Relaxed surfaces of TeY2Na2B2O10 (P21/c)

Miller indices refer to the conventional cell with roughly a = 6.3 Å, b = 10.0 Å, c = 6.7 Å, beta = 104.1°. A slab's termination, or an adsorbate's site, needn't be the most stable one. Unless it was free, the lattice is the bulk crystal's, which may come from another functional.

A (010) slab with H added as an adsorbate (4 B, 1 H, 4 Na, 20 O, 2 Te and 4 Y atoms, net moment 1 μB), relaxed in r2SCAN with the first 11 atoms held:
35
Lattice="6.2891 0 0 -1.6379 6.5396 0 0 0 23.7743" pbc="T T F"
O 2.515 2.995 6.388
O -1.25 5.299 6.677
Y 4.637 3.123 6.761
O 5.023 0.961 7.04
Na 1.245 5.378 7.018
B 1.52 2.436 7.108
O 1.599 1.066 7.447
O 0.464 3.188 7.555
Te -1.622 6.538 8.045
O 3.082 5.477 8.691
O 4.137 3.317 8.871
Na 3.444 0.958 9.22
B 3.099 4.171 9.198
O -0.415 5.647 9.262
O -0.281 1.155 9.589
Y -0.062 3.414 9.871
O 2.08 3.759 9.959
Y 0.743 0.119 11.413
O 2.889 0.518 11.375
O 5.148 4.415 11.636
O 0.437 2.359 12.021
Na 2.658 4.165 12.07
B 3.899 0.898 12.17
O 4.946 0.032 12.468
O 3.893 2.183 12.743
Te -0.669 3.27 13.256
O -0.462 6.324 13.717
O 0.986 4.413 13.79
B 0.707 5.75 14.153
Na 2.133 2.077 14.436
Y 3.766 6.471 14.614
O -0.283 2.056 14.736
O 1.603 6.468 14.869
O 4.038 4.342 15.128
H 4.558 3.782 15.714

A (010) slab with H added as an adsorbate (4 B, 1 H, 4 Na, 20 O, 2 Te and 4 Y atoms, net moment 1 μB), relaxed in r2SCAN with the first 11 atoms held:
35
Lattice="6.2891 0 0 -1.6379 6.5396 0 0 0 23.7743" pbc="T T F"
O 2.515 2.995 6.388
O -1.25 5.299 6.677
Y 4.637 3.123 6.761
O 5.023 0.961 7.04
Na 1.245 5.378 7.018
B 1.52 2.436 7.108
O 1.599 1.066 7.447
O 0.464 3.188 7.555
Te -1.622 6.538 8.045
O 3.082 5.477 8.691
O 4.137 3.317 8.871
Na 3.455 0.961 9.2
B 3.099 4.171 9.199
O -0.429 5.645 9.273
O -0.283 1.161 9.575
Y -0.059 3.417 9.874
O 2.081 3.759 9.959
O 2.923 0.427 11.331
Y 0.759 0.163 11.404
O 5.141 4.423 11.721
O 0.466 2.389 11.955
B 3.905 0.881 12.123
Na 2.561 4.164 12.127
O 4.981 0.082 12.472
O 3.833 2.184 12.629
Te -0.794 3.3 13.215
O -0.394 6.461 13.7
O 0.837 4.403 13.841
B 0.697 5.769 14.167
O 4.218 4.178 14.396
Na 2.107 2.025 14.506
Y 3.819 6.317 14.594
O 1.664 6.382 14.888
O -0.08 1.643 15.506
H -0.524 2.276 16.076

A (010) slab (4 B, 4 Na, 20 O, 2 Te and 4 Y atoms), relaxed in r2SCAN with the first 11 atoms held:
34
Lattice="6.2891 0 0 -1.6379 6.5396 0 0 0 23.7743" pbc="T T F"
O 2.515 2.995 6.388
O -1.25 5.299 6.677
Y 4.637 3.123 6.761
O 5.023 0.961 7.04
Na 1.245 5.378 7.018
B 1.52 2.436 7.108
O 1.599 1.066 7.447
O 0.464 3.188 7.555
Te -1.622 6.538 8.045
O 3.082 5.477 8.691
O 4.137 3.317 8.871
Na 3.448 0.968 9.169
B 3.1 4.171 9.203
O -0.424 5.645 9.266
O -0.279 1.159 9.579
Y -0.058 3.416 9.887
O 2.085 3.764 9.972
O 2.906 0.493 11.302
Y 0.763 0.145 11.388
O -1.098 4.425 11.7
O 0.398 2.373 12.01
B 3.922 0.897 12.072
Na 2.633 4.229 12.105
O 4.958 0.04 12.402
O 3.906 2.201 12.588
Te -0.799 3.264 13.232
O -0.354 6.453 13.719
O 0.784 4.334 13.827
O 4.208 4.225 14.239
B 0.702 5.703 14.166
Na 2.072 2.103 14.261
Y 3.819 6.387 14.51
O -0.426 2.024 14.599
O 1.698 6.263 14.887
